Relaxed point defects in Sr5Sn2N6 (C2/c)

Each is one defect in a periodic cell, named by the atoms that it adds and removes. Nearby atoms may have rearranged, and its site needn't be the most stable one. Unless it was free, the lattice is the bulk crystal's, which may come from another functional.

One N vacancy (N35Sn12Sr30, charge +3), loosely relaxed in r2SCAN:
77
Lattice="10.8347 0 -0.0125 5.4173 10.2491 -0.0062 -2.3846 0 13.5855" pbc="T T T"
Sr 10.335 5.306 0.041
N 8.541 0.561 1.003
Sn 8.271 2.753 0.961
Sn 13.713 6.144 0.998
N 8.542 7.42 1.028
Sn 8.297 9.571 0.964
N 3.141 3.954 1.056
N 10.105 10.238 1.624
N 10.074 3.333 1.703
N 4.685 6.765 1.71
N 6.639 3.268 2.096
N 12.031 6.622 2.066
N 6.702 10.13 2.163
Sr 6.639 0.753 2.905
Sr 12.047 4.138 2.856
Sr 6.639 7.601 2.934
Sr 10.112 0.925 3.162
Sr 4.867 4.419 3.384
Sr 10.243 7.729 3.396
Sr 3.246 0.939 3.572
Sr 8.47 4.123 3.846
Sr 13.898 7.585 3.815
N 8.477 6.603 4.72
N 13.866 10.077 4.691
N 3.083 3.25 4.775
N 10.359 10.19 5.042
N 10.406 3.056 5.134
N 4.991 6.748 5.105
N 11.918 7.37 5.712
Sn 12.17 9.527 5.732
Sn 1.422 2.954 5.844
N 6.564 3.936 5.789
Sn 6.798 6.128 5.787
Sr 4.825 1.883 6.723
Sr 8.961 1.527 6.844
Sr 10.025 5.254 6.849
Sr 9.219 8.314 6.808
Sr 3.866 4.982 6.877
Sr 4.568 8.547 6.87
Sn 7.081 4.151 7.837
N 7.331 6.311 7.835
Sn 12.467 7.488 7.752
N 12.72 9.672 7.784
Sn 1.716 0.798 7.892
N 1.953 2.898 7.851
N 3.459 0.06 8.456
N 8.879 3.492 8.516
N 3.444 6.895 8.502
N -0.059 0.191 8.596
N 10.801 6.968 8.823
N 5.406 3.609 8.88
Sr 10.862 9.467 9.731
Sr -0.085 2.666 9.826
Sr 5.387 6.055 9.805
Sr 9.045 5.915 10.246
Sr 3.628 9.312 10.235
Sr 3.68 2.534 10.28
Sr 7.246 2.682 10.645
Sr 1.833 6.059 10.619
Sr 7.288 9.424 10.651
N 7.249 0.169 11.475
N 1.794 3.584 11.484
N 7.23 7.016 11.518
N 3.792 0.049 11.813
N 9.201 3.483 11.881
N 3.757 6.915 11.877
N 5.278 2.849 12.527
N 10.763 6.293 12.547
N 5.293 9.715 12.514
Sn 5.58 0.683 12.561
Sn 0.158 4.123 12.611
Sn 5.559 7.523 12.592
Sr 8.953 1.53 13.492
Sr 2.551 1.895 13.559
Sr 3.503 4.985 13.571
Sr 8.96 8.386 13.568
Sr 2.502 8.655 13.562

One N vacancy (N35Sn12Sr30, charge +1), loosely relaxed in r2SCAN:
77
Lattice="10.8347 0 -0.0125 5.4173 10.2491 -0.0062 -2.3846 0 13.5855" pbc="T T T"
Sr 5.953 4.961 0.004
Sr 4.949 8.686 0.002
Sr 10.297 5.28 0.102
Sn 13.737 6.179 0.939
N 8.538 0.528 1.041
N 3.209 3.999 0.998
N 8.586 7.37 1.013
Sn 8.311 9.548 0.99
Sn 8.326 2.693 1.062
N 10.109 10.198 1.648
N 4.681 6.798 1.691
N 10.109 3.29 1.882
N 12.046 6.615 2.027
N 6.629 10.023 2.057
N 6.699 3.305 2.158
Sr 12.2 4.123 2.79
Sr 6.632 7.546 2.922
Sr 6.545 0.794 2.982
Sr 10.2 0.753 3.296
Sr 4.843 4.341 3.446
Sr 10.246 7.72 3.367
Sr 13.856 7.562 3.822
Sr 2.948 0.778 3.878
Sr 8.488 4.131 3.873
N 2.96 3.238 4.708
N 8.458 6.58 4.675
N 13.802 10.053 4.683
N 4.984 6.727 5.066
N 10.323 10.163 5.084
N 0.923 0.696 5.687
Sn 1.142 2.91 5.726
N 6.574 3.911 5.728
Sn 6.782 6.093 5.768
N 11.928 7.367 5.768
Sn 12.137 9.53 5.757
Sr 4.662 1.897 6.714
Sr 3.639 4.941 6.826
Sr 9.123 8.418 6.781
Sr 4.731 8.617 6.75
Sr 9.051 1.324 7.011
Sr 10.071 5.389 6.971
Sn 1.621 0.77 7.695
N 1.916 2.915 7.753
Sn 7.099 4.079 7.777
N 7.385 6.251 7.793
Sn 12.521 7.551 7.797
N 12.744 9.714 7.8
N 3.411 0.092 8.429
N 8.914 3.44 8.44
N 3.494 6.911 8.485
N -0.023 0.193 8.82
N 5.428 3.586 8.86
N 10.847 7.009 8.87
Sr 0.003 2.66 9.742
Sr 5.447 6.07 9.725
Sr 10.817 9.535 9.711
Sr 3.598 2.49 10.121
Sr 3.651 9.315 10.226
Sr 9.108 5.942 10.337
Sr 7.263 2.702 10.649
Sr 1.896 6.068 10.624
Sr 7.278 9.519 10.561
N 7.265 0.213 11.496
N 1.832 3.58 11.474
N 7.277 7.051 11.493
N 3.802 0.122 11.832
N 9.194 3.508 11.913
N 3.809 6.897 11.884
N 10.775 6.3 12.495
N 5.322 9.718 12.538
Sn 5.598 0.724 12.584
N 5.404 2.907 12.617
Sn 0.185 4.118 12.575
Sn 5.606 7.544 12.567
Sr 8.97 1.498 13.485
Sr 8.952 8.416 13.533
Sr 2.546 1.871 13.564

One N vacancy (N35Sn12Sr30, charge -1), loosely relaxed in r2SCAN:
77
Lattice="10.8347 0 -0.0125 5.4173 10.2491 -0.0062 -2.3846 0 13.5855" pbc="T T T"
Sr 5.882 4.965 -0.006
Sr 10.381 5.286 -0.006
Sr 11.314 8.378 -0.002
Sr 4.943 8.684 0.013
Sn 8.288 2.778 0.986
N 3.117 3.963 1.001
Sn 13.713 6.131 0.99
N 8.549 7.394 1.036
Sn 8.292 9.55 0.984
N 8.577 0.594 1.062
N 10.096 3.385 1.679
N 4.685 6.772 1.707
N 10.095 10.226 1.657
N 6.608 3.255 2.066
N 12.061 6.719 2.069
N 6.662 10.109 2.109
Sr 6.631 0.789 2.936
Sr 11.994 4.255 3.012
Sr 6.614 7.643 2.991
Sr 10.184 1.022 3.23
Sr 4.869 4.427 3.457
Sr 10.254 7.792 3.461
Sr 3.195 0.987 3.643
Sr 8.441 4.239 3.839
Sr 13.909 7.643 3.827
N 3.004 3.411 4.675
N 8.445 6.694 4.744
N 13.872 10.144 4.707
N 10.352 3.453 5.088
N 4.982 6.815 5.102
N 10.388 10.215 5.058
Sn 1.314 2.496 5.611
N 6.518 4.017 5.729
N 11.963 7.42 5.727
Sn 6.772 6.193 5.834
Sn 12.192 9.592 5.784
Sr 9.129 1.581 6.765
Sr 4.614 1.802 6.847
Sr 3.628 4.871 6.768
Sr 10.164 5.236 6.759
Sr 9.165 8.338 6.893
Sr 4.647 8.576 6.95
Sn 1.691 0.385 7.637
N 1.94 2.673 7.692
Sn 7.07 4.09 7.766
Sn 12.488 7.519 7.779
N 12.768 9.677 7.828
N 7.304 6.255 7.883
N 8.877 3.465 8.477
N 3.437 6.828 8.496
N 3.528 0.079 8.648
N -0.004 0.162 8.902
N 5.418 3.534 8.856
N 10.839 6.973 8.867
Sr 0.081 2.616 9.602
Sr 5.369 5.998 9.766
Sr 10.846 9.43 9.817
Sr 3.59 2.405 10.101
Sr 9.014 5.867 10.143
Sr 3.638 9.336 10.237
Sr 7.275 2.631 10.588
Sr 1.854 6.051 10.618
Sr 7.286 9.498 10.607
N 7.272 0.188 11.549
N 1.819 3.564 11.461
N 7.239 6.99 11.497
N 3.795 0.051 11.943
N 9.167 3.506 11.873
N 3.77 6.889 11.9
N 5.324 2.877 12.542
Sn 0.158 4.106 12.543
N 10.767 6.287 12.532
N 5.289 9.684 12.549
Sn 5.594 0.709 12.614
Sn 5.582 7.513 12.582
Sr 8.964 1.569 13.516
Sr 2.564 1.873 13.549

One Sr vacancy (N36Sn12Sr29, charge -2), relaxed in r2SCAN:
77
Lattice="10.8347 0 -0.0125 5.4173 10.2491 -0.0062 -2.3846 0 13.5855" pbc="T T T"
Sr 4.913 1.891 0.04
Sr 5.822 5.031 -0.007
Sr 5.094 9.177 0.109
Sn 13.741 6.284 0.913
Sn 8.278 2.743 0.957
N 3.18 4.118 1.049
Sn 8.246 9.592 0.974
N 8.445 0.561 1.069
N 8.598 7.401 1.057
N 4.695 6.926 1.639
N 10.036 10.229 1.705
N 9.918 3.534 1.824
N 6.553 3.249 2.011
N 12.086 6.738 2.058
N 6.657 9.96 2.212
Sr 6.559 0.798 2.944
Sr 12.017 4.207 2.859
Sr 6.631 7.554 2.937
Sr 10.219 1.001 3.195
Sr 4.767 4.346 3.339
Sr 10.218 7.724 3.341
Sr 8.427 4.168 3.823
Sr 13.929 7.679 3.756
Sr 3.018 0.728 3.853
N 2.999 3.241 4.668
N 13.851 10.145 4.659
N 8.454 6.631 4.755
N 10.389 3.349 5.071
N 4.973 6.759 5.08
N 10.379 10.16 5.112
N 11.993 7.379 5.707
N 1.105 0.544 5.798
Sn 1.352 2.709 5.769
N 6.442 3.947 5.785
Sn 6.762 6.103 5.805
Sn 12.211 9.55 5.757
Sr 9.213 1.52 6.74
Sr 4.711 1.845 6.813
Sr 3.742 4.955 6.767
Sr 10.113 5.253 6.76
Sr 9.172 8.374 6.787
Sr 4.734 8.67 6.795
Sn 1.68 0.705 7.824
N 1.957 2.872 7.808
Sn 7.102 4.05 7.813
N 7.324 6.234 7.842
Sn 12.54 7.499 7.756
N 12.779 9.665 7.797
N 8.944 3.44 8.385
N 3.478 0.04 8.488
N 3.513 6.874 8.462
N 10.865 6.962 8.816
N 0.016 0.152 8.902
N 5.478 3.485 8.925
Sr 10.802 9.42 9.738
Sr -0.009 2.668 9.767
Sr 5.405 5.981 9.786
Sr 9.052 5.884 10.178
Sr 3.646 9.272 10.246
Sr 3.662 2.477 10.278
Sr 7.242 9.441 10.644
Sr 7.36 2.507 10.724
Sr 1.821 6.08 10.676
N 12.534 10.247 11.431
N 7.268 6.958 11.513
N 1.817 3.582 11.556
N 9.224 3.687 11.657
N 3.862 6.785 11.795
N 3.716 0.082 11.91
N 5.369 2.824 12.498
N 10.727 6.291 12.504
N 5.351 9.568 12.517
Sn 5.549 0.647 12.594
Sn 0.114 4.083 12.628
Sn 5.599 7.449 12.615
Sr 7.976 5.188 13.515
Sr 8.866 8.362 13.561

One Sr vacancy (N36Sn12Sr29, charge -1, atomic moments summing to 0.7 μB), loosely relaxed in r2SCAN:
77
Lattice="10.8347 0 -0.0125 5.4173 10.2491 -0.0062 -2.3846 0 13.5855" pbc="T T T"
Sr 5.863 5.041 0.006
Sr 10.305 5.296 0.045
Sr 11.223 8.426 -0.001
Sr 4.979 1.874 0.056
Sr 5.102 9.226 0.116
Sn 13.715 6.252 0.91
Sn 8.294 2.738 0.963
N 8.583 7.392 1.041
Sn 8.24 9.592 0.977
N 8.439 0.558 1.063
N 3.205 4.098 1.089
N 4.658 6.96 1.572
N 10.046 10.206 1.698
N 9.931 3.536 1.826
N 6.571 3.249 2.019
N 12.048 6.716 2.009
N 6.658 9.953 2.22
Sr 12.01 4.189 2.894
Sr 6.613 7.536 2.916
Sr 6.57 0.795 2.952
Sr 10.231 0.998 3.243
Sr 4.79 4.314 3.375
Sr 10.216 7.729 3.358
Sr 13.914 7.673 3.746
Sr 8.428 4.155 3.828
Sr 3.02 0.719 3.858
N 2.995 3.233 4.681
N 8.444 6.631 4.741
N 13.854 10.127 4.66
N 4.967 6.747 5.044
N 10.383 3.342 5.082
N 10.379 10.155 5.111
N 11.995 7.362 5.697
N 1.097 0.535 5.794
Sn 1.344 2.699 5.778
N 6.441 3.943 5.793
Sn 6.754 6.102 5.793
Sn 12.208 9.54 5.751
Sr 3.725 4.959 6.74
Sr 10.116 5.265 6.74
Sr 9.188 1.516 6.771
Sr 4.716 1.84 6.815
Sr 9.161 8.377 6.778
Sr 4.722 8.668 6.771
Sn 12.538 7.497 7.749
Sn 1.68 0.689 7.818
N 1.942 2.866 7.817
Sn 7.103 4.053 7.814
N 7.318 6.235 7.829
N 12.79 9.658 7.785
N 8.939 3.46 8.443
N 3.48 0.041 8.486
N 3.503 6.85 8.45
N 10.866 6.971 8.817
N 0.005 0.173 8.897
N 5.513 3.455 8.959
Sr 0.045 2.682 9.702
Sr 10.826 9.444 9.715
Sr 5.403 5.987 9.769
Sr 9.012 5.938 10.115
Sr 3.641 9.269 10.234
Sr 3.679 2.436 10.272
Sr 1.845 6.027 10.626
Sr 7.242 9.46 10.644
Sr 7.337 2.581 10.74
N 7.141 0.057 11.42
N 1.813 3.5 11.55
N 7.261 6.986 11.507
N 9.215 3.843 11.767
N 3.854 6.767 11.775
N 3.735 0.083 11.903
N 5.361 2.833 12.507
N 10.718 6.171 12.454
N 5.335 9.583 12.519
Sn 5.564 0.659 12.584
Sn 5.58 7.464 12.595
Sn 0.192 4.001 12.687

One Sn vacancy (N36Sn11Sr30, charge -4), loosely relaxed in r2SCAN:
77
Lattice="10.8347 0 -0.0125 5.4173 10.2491 -0.0062 -2.3846 0 13.5855" pbc="T T T"
Sr 5.968 5.008 0.024
Sr 11.326 1.591 0.115
Sr 10.424 5.296 0.201
N 8.551 0.485 0.884
Sn 8.358 2.658 1.026
N 3.246 3.957 1.049
N 8.521 7.422 0.994
Sn 8.319 9.615 0.981
Sn 13.687 6.088 1.08
N 10.192 10.134 1.553
N 10.152 3.329 1.719
N 4.654 6.845 1.674
N 6.68 3.144 2.086
N 6.692 10.204 2.075
N 12.003 6.533 2.159
Sr 6.649 0.679 2.908
Sr 6.534 7.75 3.028
Sr 10.167 7.737 3.296
Sr 12.034 4 3.404
Sr 4.892 4.328 3.358
Sr 10.427 0.877 3.814
Sr 13.886 7.53 3.85
Sr 8.501 4.145 3.887
Sr 3.015 0.853 3.951
N 8.334 6.698 4.566
N 3.309 3.192 4.744
N 13.854 9.973 4.685
N 4.959 6.67 5.034
N 10.429 10.033 4.981
N 10.225 3.04 5.102
Sn 6.766 6.081 5.728
N 6.751 10.109 5.722
N 6.64 3.913 5.815
N 12.19 7.189 5.811
Sn 12.194 9.406 5.751
Sr 4.8 1.976 6.528
Sr 8.763 8.562 6.628
Sr 3.524 4.934 6.68
Sr 8.994 1.589 6.834
Sr 4.839 8.627 6.787
Sr 10.73 4.627 6.882
Sn 1.562 1.073 7.444
Sn 7.112 4.219 7.839
N 7.099 6.407 7.801
N 12.701 9.701 7.773
Sn 12.47 7.525 7.86
N 1.708 3.12 8.039
N 3.338 0.309 8.364
N 8.888 3.593 8.609
N 3.43 6.926 8.6
N -0.06 0.284 8.708
N 5.455 3.607 8.895
N 10.864 7.109 9.045
Sr 10.734 9.655 9.54
Sr 5.339 6.058 9.752
Sr -0.067 2.563 9.857
Sr 3.469 2.558 9.914
Sr 3.563 9.391 10.049
Sr 9.043 5.952 10.147
Sr 7.245 9.569 10.337
Sr 7.24 2.756 10.692
Sr 1.837 6.089 10.676
N 7.179 0.232 11.345
N 7.257 7.115 11.445
N 1.83 3.608 11.545
N 3.732 0.117 11.763
N 3.782 6.919 11.928
N 9.182 3.515 11.993
Sn 5.539 0.749 12.466
Sn 5.592 7.623 12.534
N 5.306 9.776 12.522
N 5.344 2.913 12.596
Sn 0.178 4.126 12.634
N 10.726 6.304 12.63
Sr 8.927 8.408 13.359
Sr 2.606 1.904 13.556
Sr 2.482 8.726 13.558

One Sn vacancy (N36Sn11Sr30, charge -3, atomic moments summing to 0.7 μB), loosely relaxed in r2SCAN:
77
Lattice="10.8347 0 -0.0125 5.4173 10.2491 -0.0062 -2.3846 0 13.5855" pbc="T T T"
Sr 11.298 1.593 0.095
Sr 10.385 5.309 0.122
N 8.526 0.507 0.914
Sn 8.319 2.681 1.022
N 8.53 7.433 0.987
Sn 8.302 9.618 0.98
N 3.151 3.948 1.088
Sn 13.673 6.102 1.066
N 10.151 10.164 1.607
N 10.117 3.363 1.677
N 4.662 6.792 1.675
N 6.634 3.186 2.077
N 11.996 6.587 2.136
N 6.66 10.171 2.074
Sr 6.642 0.711 2.922
Sr 6.556 7.696 2.991
Sr 11.984 4.055 3.255
Sr 4.842 4.333 3.346
Sr 10.168 7.747 3.309
Sr 10.413 0.897 3.765
Sr 13.881 7.563 3.838
Sr 8.493 4.131 3.879
Sr 2.989 0.797 3.955
N 8.34 6.673 4.567
N 13.853 10.01 4.683
N 3.238 3.235 4.77
N 10.316 3.094 5.039
N 4.942 6.643 5.02
N 10.416 10.073 5.008
Sn 6.759 6.061 5.715
N 6.758 10.116 5.723
N 6.605 3.887 5.792
N 12.172 7.238 5.802
Sn 12.196 9.443 5.753
Sr 8.807 8.503 6.647
Sr 4.815 1.897 6.687
Sr 9.052 1.558 6.837
Sr 3.592 4.979 6.771
Sr 4.882 8.616 6.81
Sr 10.776 4.662 6.856
Sn 1.598 1.038 7.463
Sn 7.121 4.199 7.813
N 7.086 6.385 7.786
N 12.684 9.743 7.784
Sn 12.482 7.56 7.852
N 1.797 3.102 8
N 3.37 0.269 8.385
N 8.907 3.577 8.566
N 3.438 6.936 8.595
N -0.041 0.298 8.717
N 5.463 3.588 8.881
N 10.86 7.084 9.002
Sr 10.744 9.62 9.598
Sr -0.03 2.599 9.836
Sr 5.356 6.049 9.762
Sr 3.495 2.542 9.967
Sr 3.593 9.391 10.087
Sr 9.054 5.928 10.156
Sr 7.249 9.56 10.373
Sr 7.244 2.725 10.67
Sr 1.822 6.1 10.681
N 7.198 0.216 11.396
N 7.258 7.083 11.449
N 1.842 3.62 11.575
N 3.731 0.109 11.794
N 3.782 6.933 11.914
N 9.184 3.507 11.956
Sn 5.54 0.748 12.486
Sn 5.595 7.62 12.531
N 5.321 9.779 12.512
N 5.329 2.916 12.581
Sn 0.165 4.12 12.638
N 10.716 6.299 12.618
Sr 8.924 8.412 13.417
Sr 2.589 1.885 13.553
Sr 3.579 4.998 13.567
Sr 2.49 8.718 13.577

One interstitial N atom (N37Sn12Sr30, charge +1), loosely relaxed in r2SCAN:
79
Lattice="10.8347 0 -0.0125 5.4173 10.2491 -0.0062 -2.3846 0 13.5855" pbc="T T T"
Sr 6.098 5.187 0.102
Sr 4.984 8.803 0.098
N 8.072 6.59 0.918
Sn 8.399 10.177 0.883
N 8.485 0.496 1.028
N 3.276 4.012 0.974
Sn 13.844 6.145 1.008
Sn 8.295 2.695 1.064
N 9.536 8.287 1.437
N 10.129 3.289 1.692
N 4.792 6.841 1.718
N 9.048 7.103 1.667
N 6.663 10.074 2.031
N 6.621 3.15 2.148
N 12.225 6.606 2.155
Sr 6.586 0.706 2.918
Sr 12.134 4.111 2.858
Sr 6.679 7.71 3.039
Sr 10.237 1.001 3.345
Sr 4.864 4.323 3.426
Sr 8.481 4.28 3.804
Sr 10.513 7.503 3.757
Sr 14 7.688 3.777
Sr 2.899 0.634 4.021
N 13.817 10.201 4.634
N 3.073 3.161 4.729
N 8.473 6.716 4.842
N 10.415 3.461 5.048
N 10.418 10.127 4.954
N 5.016 6.858 5.117
N 1.006 0.61 5.766
Sn 1.348 2.788 5.784
N 6.5 4.028 5.77
Sn 6.781 6.194 5.85
N 12.115 7.394 5.785
Sn 12.22 9.58 5.758
Sr 4.775 1.929 6.649
Sr 9.137 1.615 6.747
Sr 3.705 5.09 6.771
Sr 4.692 8.746 6.828
Sr 10.151 5.242 6.867
Sr 9.129 8.358 6.946
Sn 1.638 0.747 7.781
N 1.83 2.937 7.833
Sn 7.073 4.166 7.806
Sn 12.517 7.604 7.83
N 12.749 9.785 7.785
N 7.347 6.338 7.903
N 3.464 0.168 8.466
N 8.87 3.516 8.482
N 3.476 6.955 8.521
N 0.012 0.175 8.887
N 5.393 3.657 8.857
N 10.813 7.114 8.871
Sr 10.843 9.622 9.702
Sr -0.08 2.649 9.772
Sr 5.383 6.13 9.792
Sr 3.513 2.581 9.962
Sr 9.02 5.991 10.192
Sr 3.622 9.358 10.222
Sr 7.211 2.734 10.61
Sr 1.861 6.133 10.672
Sr 7.269 9.584 10.659
N 1.769 3.611 11.41
N 7.249 0.284 11.481
N 7.306 7.136 11.679
N 3.809 7.008 11.844
N 3.775 0.125 11.915
N 9.172 3.572 11.873
N 5.2 9.788 12.533
Sn 5.582 0.761 12.57
N 5.376 2.937 12.619
Sn 0.167 4.167 12.571
N 10.789 6.332 12.561
Sn 5.556 7.705 12.611
Sr 8.845 1.601 13.431
Sr 2.704 2.211 13.395
Sr 9.197 8.254 13.399
Sr 7.938 5.193 13.565

One interstitial N atom (N37Sn12Sr30, charge +3), loosely relaxed in r2SCAN:
79
Lattice="10.8347 0 -0.0125 5.4173 10.2491 -0.0062 -2.3846 0 13.5855" pbc="T T T"
Sr 10.24 5.141 0.072
N 3.147 3.894 0.937
Sn 8.08 2.795 1.044
N 7.097 0.449 1.147
Sn 13.674 6.029 1.089
N 8.684 7.483 1.09
Sn 8.424 9.572 1.108
N 11.35 10.091 1.143
N 10.003 2.905 1.637
N 4.573 6.799 1.823
N 4.907 0.258 1.936
N 11.871 6.365 1.974
N 6.806 10.212 2.147
N 6.711 3.727 2.154
Sr 12.061 3.933 2.848
Sr 6.612 7.631 2.916
Sr 10.357 7.719 3.387
Sr 4.804 4.539 3.463
Sr 10.368 0.94 3.585
Sr 6.522 1.459 3.614
Sr 8.592 4.347 3.81
Sr 13.887 7.658 3.832
Sr 3.066 0.787 3.965
N 3.073 3.257 4.724
N 8.465 6.759 4.697
N 13.825 10.198 4.705
N 10.454 3.369 5.05
N 4.996 6.777 5.095
N 5.015 0.021 5.18
N 1.106 0.603 5.736
N 6.641 3.94 5.674
N 11.962 7.43 5.716
Sn 1.405 2.794 5.826
Sn 6.815 6.159 5.772
Sn 12.222 9.569 5.831
Sr 9.189 8.389 6.716
Sr 9.191 1.569 6.812
Sr 3.797 4.988 6.804
Sr 10.151 5.284 6.756
Sr 4.75 8.682 6.785
Sr 4.668 1.866 6.879
Sn 7.101 4.079 7.749
Sn 1.67 0.679 7.754
N 7.351 6.251 7.816
Sn 12.541 7.487 7.751
N 1.965 2.848 7.86
N 12.814 9.663 7.866
N 3.471 0.028 8.422
N 8.88 3.464 8.514
N 3.516 6.899 8.49
N 10.893 6.93 8.837
N 0.013 0.139 8.852
N 5.454 3.573 8.875
Sr 10.802 9.424 9.643
Sr -0.002 2.627 9.733
Sr 5.448 6.059 9.764
Sr 3.595 2.459 10.049
Sr 9.01 5.82 10.017
Sr 3.561 9.328 10.023
Sr 7.294 9.345 10.44
Sr 1.96 5.971 10.501
Sr 7.285 2.673 10.649
N 1.806 3.541 11.419
N 7.311 6.895 11.542
N 9.257 10.209 11.611
N 7.339 0.183 11.799
N 9.182 3.601 11.899
N 3.9 6.981 11.884
Sn 5.483 0.654 12.512
Sn 0.189 4.208 12.511
N 5.165 2.743 12.625
N 11.19 6.425 12.573
Sn 5.699 7.604 12.617
N 5.897 9.867 12.644
Sr 9.08 8.07 13.137
Sr 2.309 1.69 13.172
Sr 2.287 8.283 13.313
Sr 9.083 1.456 13.509
Sr 3.385 4.908 13.566

One interstitial N atom (N37Sn12Sr30, charge -1), loosely relaxed in r2SCAN:
79
Lattice="10.8347 0 -0.0125 5.4173 10.2491 -0.0062 -2.3846 0 13.5855" pbc="T T T"
Sr 11.307 1.629 0.067
Sr 10.384 5.482 0.057
Sr 11.511 8.605 0.07
Sr 4.762 8.842 0.146
N 13.343 10.045 0.771
Sn 8.283 9.565 0.94
Sn 8.343 2.796 0.988
Sn 13.684 6.152 0.982
N 8.491 7.384 1.026
N 3.115 3.972 1.051
N 8.916 0.731 1.323
N 10.101 3.551 1.674
N 4.649 6.766 1.717
N 10.064 10.226 1.653
N 6.626 3.262 2.041
N 12.015 6.66 2.067
N 6.653 10.1 2.07
Sr 6.693 0.746 2.866
Sr 6.588 7.624 2.937
Sr 12.007 4.234 2.983
Sr 10.205 7.764 3.342
Sr 4.815 4.335 3.363
Sr 10.296 0.922 3.499
Sr 3.079 0.813 3.752
Sr 8.456 4.187 3.816
Sr 13.866 7.602 3.797
N 3.022 3.258 4.736
N 8.399 6.667 4.682
N 13.879 10.04 4.73
N 10.385 10.166 5.015
N 10.375 3.353 5.094
N 4.938 6.747 5.093
N 1.089 0.549 5.72
N 6.506 3.948 5.743
N 11.899 7.364 5.72
Sn 12.172 9.533 5.741
Sn 1.343 2.716 5.796
Sn 6.745 6.12 5.775
Sr 4.69 1.837 6.713
Sr 9.139 8.371 6.708
Sr 9.12 1.516 6.836
Sr 3.728 4.955 6.781
Sr 10.086 5.249 6.803
Sr 4.646 8.658 6.797
Sn 1.627 0.657 7.759
N 1.866 2.836 7.844
Sn 7.059 4.085 7.788
N 7.311 6.253 7.814
Sn 12.47 7.506 7.76
N 12.716 9.679 7.785
N 3.46 0.037 8.35
N 8.862 3.457 8.495
N 3.434 6.869 8.461
N -0.039 0.124 8.844
N 10.805 6.988 8.847
N 5.385 3.549 8.851
Sr 10.787 9.498 9.634
Sr 5.343 6.024 9.745
Sr -0.059 2.596 9.792
Sr 3.518 2.455 10.086
Sr 9.02 5.884 10.206
Sr 3.614 9.319 10.296
Sr 1.807 6.074 10.632
Sr 7.227 9.366 10.555
Sr 7.224 2.698 10.676
N 7.148 6.907 11.445
N 7.223 0.236 11.498
N 1.802 3.603 11.496
N 3.665 0.149 11.628
N 9.197 3.475 11.857
N 3.741 6.894 11.852
Sn 5.45 0.678 12.425
N 10.732 6.27 12.534
N 5.349 9.684 12.482
N 5.25 2.788 12.59
Sn 0.145 4.109 12.597
Sn 5.535 7.512 12.571
Sr 2.558 1.904 13.552
Sr 3.491 5.02 13.577

One interstitial N atom (N37Sn12Sr30, charge -3), loosely relaxed in r2SCAN:
79
Lattice="10.8347 0 -0.0125 5.4173 10.2491 -0.0062 -2.3846 0 13.5855" pbc="T T T"
Sr 11.371 1.476 -0.014
Sr 4.915 1.87 0.021
Sr 4.9 8.608 0.105
Sr 11.505 8.314 0.167
Sn 8.282 2.826 0.641
N 3.089 3.856 1.037
Sn 13.726 6.069 1.009
N 8.516 7.372 0.955
Sn 8.398 9.537 0.975
N 13.471 9.329 1.098
N 10.038 3.271 1.668
N 4.748 6.586 1.714
N 10.186 10.163 1.689
N 14.446 9.958 1.816
N 6.626 3.215 1.896
N 6.806 10.088 2.121
N 12.081 6.536 2.16
Sr 6.829 0.707 2.808
Sr 11.997 4.109 2.863
Sr 6.683 7.6 2.887
Sr 4.828 4.317 3.222
Sr 10.341 0.886 3.403
Sr 10.388 7.726 3.516
Sr 14.039 7.895 3.511
Sr 8.48 4.106 3.676
Sr 3.162 0.794 3.775
N 3.065 3.261 4.702
N 8.488 6.614 4.651
N 13.924 10.179 4.92
N 5.005 6.871 5.048
N 10.409 3.393 5.076
N 10.43 10.187 5.106
N 1.13 0.58 5.728
N 6.494 3.994 5.718
Sn 6.793 6.15 5.721
Sn 1.386 2.746 5.761
N 11.859 7.422 5.826
Sn 12.222 9.587 5.85
Sr 3.756 5.094 6.621
Sr 4.709 1.937 6.696
Sr 10.11 5.311 6.702
Sr 9.228 1.604 6.79
Sr 9.197 8.406 6.83
Sr 4.67 8.703 6.802
Sn 1.669 0.696 7.763
N 1.911 2.866 7.809
Sn 7.096 4.111 7.765
N 7.368 6.275 7.764
Sn 12.496 7.535 7.844
N 12.756 9.683 7.922
N 3.487 0.088 8.427
N 8.92 3.545 8.453
N 3.478 6.842 8.455
N 5.448 3.512 8.82
N 0.01 0.182 8.863
N 10.818 7.067 8.931
Sr -0.053 2.65 9.761
Sr 10.835 9.611 9.782
Sr 5.345 5.945 9.863
Sr 3.529 2.507 10.024
Sr 8.994 5.924 10.105
Sr 3.632 9.37 10.27
Sr 7.322 9.553 10.641
Sr 1.801 6.108 10.682
Sr 7.131 2.711 10.79
N 7.246 7.114 11.355
N 1.853 3.625 11.476
N 7.264 0.197 11.684
N 3.826 0.427 11.671
N 9.254 3.377 11.815
N 3.78 7.043 11.789
N 5.77 4.074 12.52
Sn 5.615 7.589 12.504
N 5.44 9.786 12.527
Sn 0.169 4.069 12.583
N 10.791 6.215 12.56
Sn 5.531 0.437 12.843
Sr 7.786 5.236 13.447
Sr 3.641 5.051 13.45
